Relaxed structures from a DFT study of an adlayer of atomic Si on Ni/Si-terminated NiSi(111)

They can include metastable forms and reference structures, such as a clean host or a free molecule. Learned potentials proposed many of the starting structures, and made any amorphous part.

A slab (Ni42Si49), relaxed in rev-vdW-DF2 with the first 51 atoms held:
91
Lattice="12.2077 0 0 -3.6401 9.4845 0 0 0 25" pbc="T T F"
Si 10.925 0.632 6
Si 5.643 3.794 6
Si 0.36 6.955 6
Ni 10.224 2.833 6.214
Ni 4.942 5.995 6.214
Ni -0.341 9.156 6.214
Si 5.426 0.475 6.349
Si 0.144 3.637 6.349
Si 7.069 6.798 6.349
Si 1.746 1.488 6.425
Si 8.671 4.65 6.425
Si 3.389 7.811 6.425
Ni 3.874 2.291 6.56
Ni -1.409 5.453 6.56
Ni 5.516 8.614 6.56
Si 8.455 1.331 6.774
Si 3.172 4.492 6.774
Si -2.11 7.654 6.774
Ni 6.365 2.25 7.511
Ni 1.083 5.412 7.511
Ni 8.008 8.573 7.511
Ni -0.119 1.743 7.78
Ni 6.806 4.905 7.78
Ni 1.523 8.066 7.78
Si 9.998 2.662 8.517
Si 4.716 5.824 8.517
Si -0.567 8.985 8.517
Ni 2.372 1.702 8.731
Ni 9.297 4.863 8.731
Ni 4.015 8.025 8.731
Si 6.102 0.357 8.942
Si 4.499 2.505 8.866
Si 0.82 3.518 8.942
Si -0.783 5.667 8.866
Si 7.745 6.68 8.942
Si 6.142 8.828 8.866
Ni 8.229 1.16 9.077
Ni 2.947 4.321 9.077
Ni -2.336 7.483 9.077
Si 0.603 0.2 9.291
Si 7.528 3.361 9.291
Si 2.246 6.522 9.291
Ni 10.721 1.119 10.028
Ni 5.438 4.28 10.028
Ni 0.156 7.441 10.028
Ni 4.236 0.612 10.296
Ni -1.046 3.773 10.296
Ni 5.879 6.934 10.296
Si 2.147 1.531 11.033
Si 9.072 4.692 11.033
Si 3.789 7.854 11.033
Ni 6.731 0.56 11.217
Ni 1.456 3.722 11.226
Ni 8.361 6.882 11.253
Si 8.862 1.346 11.412
Si 3.588 4.516 11.434
Si -1.707 7.662 11.412
Si 5.175 2.376 11.469
Si -0.101 5.526 11.47
Si 6.818 8.7 11.457
Ni 0.379 0.008 11.581
Ni 7.303 3.172 11.578
Ni 2.034 6.334 11.597
Si -0.309 2.228 11.781
Si 6.601 5.386 11.792
Si 1.331 8.55 11.806
Ni 9.783 3.133 12.522
Ni -0.787 9.451 12.516
Ni 4.481 6.316 12.595
Ni 3.309 2.575 12.836
Ni -1.969 5.757 12.849
Ni 4.942 8.915 12.817
Si 6.551 0.389 13.567
Si 1.279 3.395 13.611
Si 8.216 6.55 13.647
Ni 5.726 2.51 13.732
Ni 0.41 5.635 13.723
Ni 7.391 8.797 13.68
Si 7.885 3.17 13.939
Si -2.673 9.472 13.93
Si 9.558 1.241 14.02
Ni -0.454 1.817 13.967
Si 4.244 4.336 14.036
Ni 6.435 5.003 13.982
Si 2.545 6.082 14.011
Si -1.032 7.549 14.032
Ni 1.184 8.139 14.001
Si -1.097 4.011 14.239
Si 4.155 0.874 14.261
Si 5.888 7.224 14.33
Si 3.683 7.989 14.822

A slab (Ni42Si49), relaxed in rev-vdW-DF2 with the first 51 atoms held:
91
Lattice="12.2077 0 0 -3.6401 9.4845 0 0 0 25" pbc="T T F"
Si 10.925 0.632 6
Si 5.643 3.794 6
Si 0.36 6.955 6
Ni 10.224 2.833 6.214
Ni 4.942 5.995 6.214
Ni -0.341 9.156 6.214
Si 5.426 0.475 6.349
Si 0.144 3.637 6.349
Si 7.069 6.798 6.349
Si 1.746 1.488 6.425
Si 8.671 4.65 6.425
Si 3.389 7.811 6.425
Ni 3.874 2.291 6.56
Ni -1.409 5.453 6.56
Ni 5.516 8.614 6.56
Si 8.455 1.331 6.774
Si 3.172 4.492 6.774
Si -2.11 7.654 6.774
Ni 6.365 2.25 7.511
Ni 1.083 5.412 7.511
Ni 8.008 8.573 7.511
Ni -0.119 1.743 7.78
Ni 6.806 4.905 7.78
Ni 1.523 8.066 7.78
Si 9.998 2.662 8.517
Si 4.716 5.824 8.517
Si -0.567 8.985 8.517
Ni 2.372 1.702 8.731
Ni 9.297 4.863 8.731
Ni 4.015 8.025 8.731
Si 6.102 0.357 8.942
Si 4.499 2.505 8.866
Si 0.82 3.518 8.942
Si -0.783 5.667 8.866
Si 7.745 6.68 8.942
Si 6.142 8.828 8.866
Ni 8.229 1.16 9.077
Ni 2.947 4.321 9.077
Ni -2.336 7.483 9.077
Si 0.603 0.2 9.291
Si 7.528 3.361 9.291
Si 2.246 6.522 9.291
Ni 10.721 1.119 10.028
Ni 5.438 4.28 10.028
Ni 0.156 7.441 10.028
Ni 4.236 0.612 10.296
Ni -1.046 3.773 10.296
Ni 5.879 6.934 10.296
Si 2.147 1.531 11.033
Si 9.072 4.692 11.033
Si 3.789 7.854 11.033
Ni 6.725 0.563 11.225
Ni 1.437 3.728 11.243
Ni 8.359 6.887 11.253
Si 8.852 1.356 11.415
Si 3.58 4.505 11.414
Si -1.7 7.676 11.407
Si 6.81 8.696 11.43
Si 5.177 2.366 11.495
Si -0.102 5.547 11.46
Ni 0.399 0.003 11.559
Ni 7.315 3.175 11.591
Ni 2.025 6.334 11.592
Si -0.311 2.226 11.781
Si 6.581 5.389 11.794
Si 1.337 8.558 11.795
Ni -0.772 9.47 12.533
Ni 9.729 3.119 12.627
Ni 4.467 6.303 12.555
Ni -1.986 5.779 12.809
Ni 4.928 8.904 12.846
Ni 3.297 2.611 12.864
Si 6.58 0.328 13.635
Si 8.193 6.51 13.639
Ni 7.459 8.763 13.614
Ni 5.739 2.547 13.735
Si 1.281 3.457 13.65
Ni 0.446 5.698 13.709
Si 0.991 0.02 13.937
Si 9.63 1.036 13.934
Ni -0.442 1.833 13.97
Si 7.805 3.454 13.975
Si 4.155 4.407 14.044
Ni 6.311 5.097 13.991
Si 2.574 6.389 13.961
Si -1.04 7.56 14.008
Ni 1.161 8.203 13.987
Si -1.061 4.129 14.203
Si 5.845 7.28 14.243
Si 4.215 0.914 14.251
Si 9.601 2.833 15.471

A slab (Ni42Si52), relaxed in rev-vdW-DF2 with the first 51 atoms held:
94
Lattice="12.2077 0 0 -3.6401 9.4845 0 0 0 25" pbc="T T F"
Si 10.925 0.632 6
Si 5.643 3.794 6
Si 0.36 6.955 6
Ni 10.224 2.833 6.214
Ni 4.942 5.995 6.214
Ni -0.341 9.156 6.214
Si 5.426 0.475 6.349
Si 0.144 3.637 6.349
Si 7.069 6.798 6.349
Si 1.746 1.488 6.425
Si 8.671 4.65 6.425
Si 3.389 7.811 6.425
Ni 3.874 2.291 6.56
Ni -1.409 5.453 6.56
Ni 5.516 8.614 6.56
Si 8.455 1.331 6.774
Si 3.172 4.492 6.774
Si -2.11 7.654 6.774
Ni 6.365 2.25 7.511
Ni 1.083 5.412 7.511
Ni 8.008 8.573 7.511
Ni -0.119 1.743 7.78
Ni 6.806 4.905 7.78
Ni 1.523 8.066 7.78
Si 9.998 2.662 8.517
Si 4.716 5.824 8.517
Si -0.567 8.985 8.517
Ni 2.372 1.702 8.731
Ni 9.297 4.863 8.731
Ni 4.015 8.025 8.731
Si 6.102 0.357 8.942
Si 4.499 2.505 8.866
Si 0.82 3.518 8.942
Si -0.783 5.667 8.866
Si 7.745 6.68 8.942
Si 6.142 8.828 8.866
Ni 8.229 1.16 9.077
Ni 2.947 4.321 9.077
Ni -2.336 7.483 9.077
Si 0.603 0.2 9.291
Si 7.528 3.361 9.291
Si 2.246 6.522 9.291
Ni 10.721 1.119 10.028
Ni 5.438 4.28 10.028
Ni 0.156 7.441 10.028
Ni 4.236 0.612 10.296
Ni -1.046 3.773 10.296
Ni 5.879 6.934 10.296
Si 2.147 1.531 11.033
Si 9.072 4.692 11.033
Si 3.789 7.854 11.033
Ni 6.727 0.561 11.247
Ni 1.447 3.728 11.176
Ni 8.375 6.899 11.229
Si 8.861 1.361 11.43
Si 3.571 4.501 11.415
Si -1.694 7.653 11.442
Si 5.168 2.379 11.454
Si -0.106 5.529 11.519
Si 6.814 8.706 11.461
Ni 0.386 0.024 11.604
Ni 7.301 3.183 11.6
Ni 2.014 6.341 11.588
Si -0.361 2.209 11.788
Si 6.637 5.398 11.798
Si 1.324 8.556 11.818
Ni 9.775 3.159 12.543
Ni 4.503 6.274 12.53
Ni -0.78 9.457 12.523
Ni 3.284 2.593 12.818
Ni 4.941 8.912 12.832
Ni -1.962 5.741 12.891
Si 1.159 3.507 13.398
Si 6.52 0.405 13.594
Si 8.157 6.712 13.572
Ni 5.688 2.529 13.726
Ni 7.351 8.853 13.735
Ni 0.5 5.642 13.911
Si 2.618 6.497 13.86
Si 9.58 1.247 14.031
Ni -0.424 1.875 14.04
Si 7.856 2.991 13.985
Ni 6.432 5.053 14.011
Ni 1.118 8.289 14.05
Si -2.69 9.345 13.992
Si 4.261 4.385 14.074
Si -1.011 7.568 14.063
Si 4.079 0.989 14.347
Si 5.761 7.259 14.334
Si -1.178 4.054 14.416
Si 1.936 1.923 15.001
Si 8.851 4.923 14.982
Si 3.662 8.243 15.136
Si 2.166 4.548 15.444

A slab (Ni42Si52), relaxed in rev-vdW-DF2 with the first 51 atoms held:
94
Lattice="12.2077 0 0 -3.6401 9.4845 0 0 0 25" pbc="T T F"
Si 10.925 0.632 6
Si 5.643 3.794 6
Si 0.36 6.955 6
Ni 10.224 2.833 6.214
Ni 4.942 5.995 6.214
Ni -0.341 9.156 6.214
Si 5.426 0.475 6.349
Si 0.144 3.637 6.349
Si 7.069 6.798 6.349
Si 1.746 1.488 6.425
Si 8.671 4.65 6.425
Si 3.389 7.811 6.425
Ni 3.874 2.291 6.56
Ni -1.409 5.453 6.56
Ni 5.516 8.614 6.56
Si 8.455 1.331 6.774
Si 3.172 4.492 6.774
Si -2.11 7.654 6.774
Ni 6.365 2.25 7.511
Ni 1.083 5.412 7.511
Ni 8.008 8.573 7.511
Ni -0.119 1.743 7.78
Ni 6.806 4.905 7.78
Ni 1.523 8.066 7.78
Si 9.998 2.662 8.517
Si 4.716 5.824 8.517
Si -0.567 8.985 8.517
Ni 2.372 1.702 8.731
Ni 9.297 4.863 8.731
Ni 4.015 8.025 8.731
Si 6.102 0.357 8.942
Si 4.499 2.505 8.866
Si 0.82 3.518 8.942
Si -0.783 5.667 8.866
Si 7.745 6.68 8.942
Si 6.142 8.828 8.866
Ni 8.229 1.16 9.077
Ni 2.947 4.321 9.077
Ni -2.336 7.483 9.077
Si 0.603 0.2 9.291
Si 7.528 3.361 9.291
Si 2.246 6.522 9.291
Ni 10.721 1.119 10.028
Ni 5.438 4.28 10.028
Ni 0.156 7.441 10.028
Ni 4.236 0.612 10.296
Ni -1.046 3.773 10.296
Ni 5.879 6.934 10.296
Si 2.147 1.531 11.033
Si 9.072 4.692 11.033
Si 3.789 7.854 11.033
Ni 1.445 3.737 11.228
Ni 8.374 6.886 11.231
Ni 6.707 0.559 11.306
Si 8.856 1.354 11.409
Si 5.186 2.369 11.441
Si 3.574 4.515 11.418
Si -1.695 7.683 11.424
Si 6.843 8.717 11.413
Si -0.107 5.544 11.47
Ni 0.392 0.022 11.61
Ni 7.321 3.18 11.585
Ni 2.032 6.341 11.595
Si -0.283 2.242 11.803
Si 6.605 5.396 11.797
Si 1.282 8.543 11.778
Ni 9.806 3.128 12.537
Ni 4.443 6.286 12.625
Ni -0.805 9.482 12.566
Ni 3.307 2.555 12.837
Ni -1.989 5.747 12.826
Ni 4.982 8.91 12.755
Si 1.278 3.603 13.587
Si 8.172 6.729 13.586
Si 6.539 0.033 13.659
Ni 5.843 2.374 13.686
Ni 0.451 5.718 13.747
Ni 7.35 8.867 13.711
Si 7.917 3.244 13.896
Si 4.41 4.183 13.907
Si 9.581 1.214 14.035
Ni -0.46 1.913 14.021
Ni 6.456 5.084 14.008
Si 2.541 6.596 14
Si -1.077 7.538 14.043
Ni 1.037 8.237 13.979
Si -2.718 9.306 14.012
Si -1.133 4.117 14.337
Si 5.789 7.342 14.25
Si 4.162 0.929 14.374
Si 1.968 1.746 14.91
Si 8.948 5.039 15.093
Si 7.546 1.338 15.397
Si 4.313 5.936 15.513

A slab (Ni42Si52), relaxed in rev-vdW-DF2 with the first 51 atoms held:
94
Lattice="12.2077 0 0 -3.6401 9.4845 0 0 0 25" pbc="T T F"
Si 10.925 0.632 6
Si 5.643 3.794 6
Si 0.36 6.955 6
Ni 10.224 2.833 6.214
Ni 4.942 5.995 6.214
Ni -0.341 9.156 6.214
Si 5.426 0.475 6.349
Si 0.144 3.637 6.349
Si 7.069 6.798 6.349
Si 1.746 1.488 6.425
Si 8.671 4.65 6.425
Si 3.389 7.811 6.425
Ni 3.874 2.291 6.56
Ni -1.409 5.453 6.56
Ni 5.516 8.614 6.56
Si 8.455 1.331 6.774
Si 3.172 4.492 6.774
Si -2.11 7.654 6.774
Ni 6.365 2.25 7.511
Ni 1.083 5.412 7.511
Ni 8.008 8.573 7.511
Ni -0.119 1.743 7.78
Ni 6.806 4.905 7.78
Ni 1.523 8.066 7.78
Si 9.998 2.662 8.517
Si 4.716 5.824 8.517
Si -0.567 8.985 8.517
Ni 2.372 1.702 8.731
Ni 9.297 4.863 8.731
Ni 4.015 8.025 8.731
Si 6.102 0.357 8.942
Si 4.499 2.505 8.866
Si 0.82 3.518 8.942
Si -0.783 5.667 8.866
Si 7.745 6.68 8.942
Si 6.142 8.828 8.866
Ni 8.229 1.16 9.077
Ni 2.947 4.321 9.077
Ni -2.336 7.483 9.077
Si 0.603 0.2 9.291
Si 7.528 3.361 9.291
Si 2.246 6.522 9.291
Ni 10.721 1.119 10.028
Ni 5.438 4.28 10.028
Ni 0.156 7.441 10.028
Ni 4.236 0.612 10.296
Ni -1.046 3.773 10.296
Ni 5.879 6.934 10.296
Si 2.147 1.531 11.033
Si 9.072 4.692 11.033
Si 3.789 7.854 11.033
Ni 6.741 0.563 11.221
Ni 1.454 3.729 11.176
Ni 8.382 6.899 11.223
Si 8.87 1.357 11.431
Si 3.582 4.495 11.435
Si -0.112 5.541 11.449
Si -1.696 7.684 11.428
Si 6.831 8.711 11.45
Si 5.175 2.371 11.485
Ni 0.386 0.039 11.627
Ni 7.3 3.179 11.607
Ni 2.022 6.337 11.599
Si -0.325 2.239 11.794
Si 6.622 5.397 11.789
Si 1.338 8.551 11.781
Ni -0.767 9.472 12.536
Ni 9.769 3.158 12.556
Ni 4.49 6.295 12.555
Ni -1.981 5.742 12.819
Ni 4.968 8.884 12.816
Ni 3.32 2.567 12.885
Si 1.21 3.565 13.447
Si 6.564 0.354 13.545
Si 8.168 6.672 13.547
Ni 0.408 5.662 13.737
Ni 7.365 8.813 13.739
Ni 5.697 2.481 13.805
Si 9.59 1.208 14.034
Ni -0.445 1.862 14.015
Si 7.87 2.942 14
Ni 6.465 4.993 13.983
Si 2.576 6.124 13.972
Si -0.985 7.535 14.04
Ni 1.21 8.106 13.988
Si -2.672 9.27 14.025
Si 4.281 4.381 14.119
Si 4.224 0.771 14.324
Si 5.821 7.202 14.337
Si -1.129 4.059 14.357
Si 1.927 1.806 14.837
Si 8.903 4.879 14.927
Si 3.65 8.042 14.93
Si 3.993 2.584 15.892

A slab (Ni42Si52), relaxed in rev-vdW-DF2 with the first 51 atoms held:
94
Lattice="12.2077 0 0 -3.6401 9.4845 0 0 0 25" pbc="T T F"
Si 10.925 0.632 6
Si 5.643 3.794 6
Si 0.36 6.955 6
Ni 10.224 2.833 6.214
Ni 4.942 5.995 6.214
Ni -0.341 9.156 6.214
Si 5.426 0.475 6.349
Si 0.144 3.637 6.349
Si 7.069 6.798 6.349
Si 1.746 1.488 6.425
Si 8.671 4.65 6.425
Si 3.389 7.811 6.425
Ni 3.874 2.291 6.56
Ni -1.409 5.453 6.56
Ni 5.516 8.614 6.56
Si 8.455 1.331 6.774
Si 3.172 4.492 6.774
Si -2.11 7.654 6.774
Ni 6.365 2.25 7.511
Ni 1.083 5.412 7.511
Ni 8.008 8.573 7.511
Ni -0.119 1.743 7.78
Ni 6.806 4.905 7.78
Ni 1.523 8.066 7.78
Si 9.998 2.662 8.517
Si 4.716 5.824 8.517
Si -0.567 8.985 8.517
Ni 2.372 1.702 8.731
Ni 9.297 4.863 8.731
Ni 4.015 8.025 8.731
Si 6.102 0.357 8.942
Si 4.499 2.505 8.866
Si 0.82 3.518 8.942
Si -0.783 5.667 8.866
Si 7.745 6.68 8.942
Si 6.142 8.828 8.866
Ni 8.229 1.16 9.077
Ni 2.947 4.321 9.077
Ni -2.336 7.483 9.077
Si 0.603 0.2 9.291
Si 7.528 3.361 9.291
Si 2.246 6.522 9.291
Ni 10.721 1.119 10.028
Ni 5.438 4.28 10.028
Ni 0.156 7.441 10.028
Ni 4.236 0.612 10.296
Ni -1.046 3.773 10.296
Ni 5.879 6.934 10.296
Si 2.147 1.531 11.033
Si 9.072 4.692 11.033
Si 3.789 7.854 11.033
Ni 1.456 3.733 11.169
Ni 8.365 6.895 11.235
Ni 6.696 0.559 11.309
Si 8.848 1.364 11.417
Si 5.164 2.384 11.448
Si 3.58 4.519 11.432
Si -1.702 7.647 11.437
Si 6.818 8.714 11.436
Si -0.107 5.53 11.523
Ni 0.392 0.024 11.593
Ni 7.298 3.178 11.58
Ni 2.009 6.334 11.586
Si -0.333 2.221 11.783
Si 6.619 5.393 11.801
Si 1.312 8.541 11.805
Ni -0.793 9.45 12.519
Ni 9.75 3.149 12.584
Ni 4.486 6.305 12.579
Ni 3.29 2.581 12.81
Ni 4.968 8.953 12.78
Ni -1.988 5.732 12.881
Si 1.197 3.542 13.404
Si 8.111 6.721 13.58
Si 6.487 0.252 13.743
Ni 5.698 2.478 13.699
Ni 7.365 8.87 13.683
Si 7.819 3.064 13.929
Ni 0.514 5.675 13.882
Si 2.639 6.691 13.879
Ni -0.402 1.91 14.033
Ni 6.423 5.064 14.024
Si -1.062 7.558 14.044
Ni 1.053 8.27 14.011
Si -2.695 9.352 13.996
Si 9.631 1.27 14.116
Si 4.272 4.363 14.065
Si 4.068 0.976 14.346
Si 5.699 7.288 14.323
Si -1.154 4.092 14.415
Si 1.932 1.914 14.991
Si 8.858 4.946 14.979
Si 4.603 9.221 15.305
Si 2.225 4.642 15.388

A slab (Ni42Si54), relaxed in rev-vdW-DF2 with the first 51 atoms held:
96
Lattice="12.2077 0 0 -3.6401 9.4845 0 0 0 25" pbc="T T F"
Si 10.925 0.632 6
Si 5.643 3.794 6
Si 0.36 6.955 6
Ni 10.224 2.833 6.214
Ni 4.942 5.995 6.214
Ni -0.341 9.156 6.214
Si 5.426 0.475 6.349
Si 0.144 3.637 6.349
Si 7.069 6.798 6.349
Si 1.746 1.488 6.425
Si 8.671 4.65 6.425
Si 3.389 7.811 6.425
Ni 3.874 2.291 6.56
Ni -1.409 5.453 6.56
Ni 5.516 8.614 6.56
Si 8.455 1.331 6.774
Si 3.172 4.492 6.774
Si -2.11 7.654 6.774
Ni 6.365 2.25 7.511
Ni 1.083 5.412 7.511
Ni 8.008 8.573 7.511
Ni -0.119 1.743 7.78
Ni 6.806 4.905 7.78
Ni 1.523 8.066 7.78
Si 9.998 2.662 8.517
Si 4.716 5.824 8.517
Si -0.567 8.985 8.517
Ni 2.372 1.702 8.731
Ni 9.297 4.863 8.731
Ni 4.015 8.025 8.731
Si 6.102 0.357 8.942
Si 4.499 2.505 8.866
Si 0.82 3.518 8.942
Si -0.783 5.667 8.866
Si 7.745 6.68 8.942
Si 6.142 8.828 8.866
Ni 8.229 1.16 9.077
Ni 2.947 4.321 9.077
Ni -2.336 7.483 9.077
Si 0.603 0.2 9.291
Si 7.528 3.361 9.291
Si 2.246 6.522 9.291
Ni 10.721 1.119 10.028
Ni 5.438 4.28 10.028
Ni 0.156 7.441 10.028
Ni 4.236 0.612 10.296
Ni -1.046 3.773 10.296
Ni 5.879 6.934 10.296
Si 2.147 1.531 11.033
Si 9.072 4.692 11.033
Si 3.789 7.854 11.033
Ni 6.73 0.573 11.194
Ni 1.432 3.728 11.227
Ni 8.359 6.885 11.192
Si 8.863 1.357 11.429
Si 3.581 4.501 11.418
Si -1.722 7.666 11.401
Si 5.167 2.366 11.527
Si -0.126 5.552 11.502
Si 6.812 8.699 11.523
Ni 0.367 0.021 11.582
Ni 7.295 3.183 11.582
Ni 2.02 6.336 11.606
Si -0.323 2.247 11.832
Si 6.556 5.373 11.81
Si 1.299 8.53 11.788
Ni 4.502 6.313 12.519
Ni -0.815 9.453 12.53
Ni 9.761 3.148 12.575
Ni 3.285 2.607 12.868
Ni -2.02 5.798 12.862
Ni 4.939 8.938 12.86
Si 6.414 0.356 13.437
Si 8.031 6.757 13.42
Si 1.201 3.637 13.57
Si 0.923 0.282 13.844
Ni 0.415 5.795 13.834
Ni 5.751 2.513 13.912
Si 7.86 3.382 13.858
Si 2.644 6.098 13.939
Ni 7.368 8.876 13.941
Si 4.3 4.392 14.044
Si 9.507 1.258 14.106
Ni -0.573 2.056 14.088
Ni 6.419 5.199 14.093
Si -1.112 7.642 14.073
Ni 1.038 8.383 14.061
Si 3.954 1.019 14.417
Si -1.246 4.236 14.423
Si 5.572 7.342 14.455
Si 8.842 5.254 15.111
Si 1.868 2.038 15.213
Si 3.354 8.246 15.197
Si 7.426 1.433 15.425
Si 9.01 7.83 15.473
Si 1.382 6.913 15.888

A slab (Ni42Si54), relaxed in rev-vdW-DF2 with the first 51 atoms held:
96
Lattice="12.2077 0 0 -3.6401 9.4845 0 0 0 25" pbc="T T F"
Si 10.925 0.632 6
Si 5.643 3.794 6
Si 0.36 6.955 6
Ni 10.224 2.833 6.214
Ni 4.942 5.995 6.214
Ni -0.341 9.156 6.214
Si 5.426 0.475 6.349
Si 0.144 3.637 6.349
Si 7.069 6.798 6.349
Si 1.746 1.488 6.425
Si 8.671 4.65 6.425
Si 3.389 7.811 6.425
Ni 3.874 2.291 6.56
Ni -1.409 5.453 6.56
Ni 5.516 8.614 6.56
Si 8.455 1.331 6.774
Si 3.172 4.492 6.774
Si -2.11 7.654 6.774
Ni 6.365 2.25 7.511
Ni 1.083 5.412 7.511
Ni 8.008 8.573 7.511
Ni -0.119 1.743 7.78
Ni 6.806 4.905 7.78
Ni 1.523 8.066 7.78
Si 9.998 2.662 8.517
Si 4.716 5.824 8.517
Si -0.567 8.985 8.517
Ni 2.372 1.702 8.731
Ni 9.297 4.863 8.731
Ni 4.015 8.025 8.731
Si 6.102 0.357 8.942
Si 4.499 2.505 8.866
Si 0.82 3.518 8.942
Si -0.783 5.667 8.866
Si 7.745 6.68 8.942
Si 6.142 8.828 8.866
Ni 8.229 1.16 9.077
Ni 2.947 4.321 9.077
Ni -2.336 7.483 9.077
Si 0.603 0.2 9.291
Si 7.528 3.361 9.291
Si 2.246 6.522 9.291
Ni 10.721 1.119 10.028
Ni 5.438 4.28 10.028
Ni 0.156 7.441 10.028
Ni 4.236 0.612 10.296
Ni -1.046 3.773 10.296
Ni 5.879 6.934 10.296
Si 2.147 1.531 11.033
Si 9.072 4.692 11.033
Si 3.789 7.854 11.033
Ni 1.431 3.731 11.242
Ni 8.357 6.885 11.217
Ni 6.694 0.568 11.3
Si 8.859 1.329 11.416
Si 3.562 4.524 11.415
Si -1.717 7.686 11.399
Si 5.156 2.368 11.498
Si -0.119 5.549 11.47
Si 6.831 8.704 11.492
Ni 0.376 0.025 11.588
Ni 7.299 3.174 11.561
Ni 2.018 6.346 11.602
Si -0.293 2.245 11.827
Si 6.539 5.378 11.778
Si 1.296 8.55 11.796
Ni 9.822 3.135 12.52
Ni 4.409 6.302 12.639
Ni -0.823 9.46 12.551
Ni -2.026 5.796 12.794
Ni 4.957 8.925 12.803
Ni 3.26 2.593 12.875
Si 8.06 6.718 13.478
Si 1.215 3.68 13.617
Si 6.528 0.12 13.736
Ni 0.381 5.792 13.747
Ni 5.823 2.487 13.771
Si 7.953 3.306 13.763
Si 0.933 0.25 13.863
Si 4.316 4.271 13.931
Ni 7.391 8.87 13.947
Ni 6.405 5.148 14.031
Si 2.478 6.66 14.009
Ni 0.989 8.324 14.015
Si 9.55 1.239 14.055
Ni -0.537 2.049 14.076
Si -1.139 7.584 14.093
Si 5.662 7.384 14.326
Si 4.07 1.006 14.387
Si -1.261 4.236 14.371
Si 1.931 2 15.154
Si 8.866 5.206 15.243
Si 7.589 1.491 15.452
Si 9.03 7.846 15.516
Si 4.177 5.958 15.603
Si 6.925 3.819 15.98

A slab (Ni42Si54), relaxed in rev-vdW-DF2 with the first 51 atoms held:
96
Lattice="12.2077 0 0 -3.6401 9.4845 0 0 0 25" pbc="T T F"
Si 10.925 0.632 6
Si 5.643 3.794 6
Si 0.36 6.955 6
Ni 10.224 2.833 6.214
Ni 4.942 5.995 6.214
Ni -0.341 9.156 6.214
Si 5.426 0.475 6.349
Si 0.144 3.637 6.349
Si 7.069 6.798 6.349
Si 1.746 1.488 6.425
Si 8.671 4.65 6.425
Si 3.389 7.811 6.425
Ni 3.874 2.291 6.56
Ni -1.409 5.453 6.56
Ni 5.516 8.614 6.56
Si 8.455 1.331 6.774
Si 3.172 4.492 6.774
Si -2.11 7.654 6.774
Ni 6.365 2.25 7.511
Ni 1.083 5.412 7.511
Ni 8.008 8.573 7.511
Ni -0.119 1.743 7.78
Ni 6.806 4.905 7.78
Ni 1.523 8.066 7.78
Si 9.998 2.662 8.517
Si 4.716 5.824 8.517
Si -0.567 8.985 8.517
Ni 2.372 1.702 8.731
Ni 9.297 4.863 8.731
Ni 4.015 8.025 8.731
Si 6.102 0.357 8.942
Si 4.499 2.505 8.866
Si 0.82 3.518 8.942
Si -0.783 5.667 8.866
Si 7.745 6.68 8.942
Si 6.142 8.828 8.866
Ni 8.229 1.16 9.077
Ni 2.947 4.321 9.077
Ni -2.336 7.483 9.077
Si 0.603 0.2 9.291
Si 7.528 3.361 9.291
Si 2.246 6.522 9.291
Ni 10.721 1.119 10.028
Ni 5.438 4.28 10.028
Ni 0.156 7.441 10.028
Ni 4.236 0.612 10.296
Ni -1.046 3.773 10.296
Ni 5.879 6.934 10.296
Si 2.147 1.531 11.033
Si 9.072 4.692 11.033
Si 3.789 7.854 11.033
Ni 6.719 0.56 11.196
Ni 1.433 3.731 11.182
Ni 8.367 6.893 11.254
Si 8.843 1.363 11.41
Si 3.567 4.496 11.42
Si -1.695 7.673 11.444
Si 5.166 2.378 11.499
Si -0.121 5.531 11.539
Si 6.797 8.708 11.47
Ni 0.384 0.018 11.61
Ni 7.295 3.195 11.565
Ni 2.006 6.344 11.563
Si -0.353 2.208 11.794
Si 6.611 5.409 11.822
Si 1.271 8.538 11.815
Ni 4.491 6.282 12.518
Ni 9.738 3.124 12.571
Ni -0.781 9.482 12.564
Ni 4.903 8.95 12.84
Ni 3.288 2.612 12.871
Ni -1.98 5.771 12.91
Si 6.457 0.414 13.444
Si 1.118 3.521 13.412
Si 8.153 6.8 13.606
Ni 7.321 8.917 13.735
Ni 5.736 2.587 13.822
Si 7.844 3.51 13.847
Si 2.568 6.466 13.805
Ni 0.453 5.662 13.934
Si -2.721 9.382 14.008
Si 9.529 1.24 14.092
Ni -0.48 1.923 14.065
Si 4.214 4.44 14.086
Ni 6.334 5.227 14.059
Si -1.017 7.614 14.055
Ni 1.137 8.386 14.108
Si -1.267 4.095 14.433
Si 5.688 7.387 14.377
Si 4.043 1.064 14.452
Si 1.867 1.962 15.066
Si 3.497 8.166 15.117
Si 8.869 5.199 15.213
Si 7.474 1.671 15.361
Si 2.115 4.587 15.459
Si 5.701 0.202 16.318
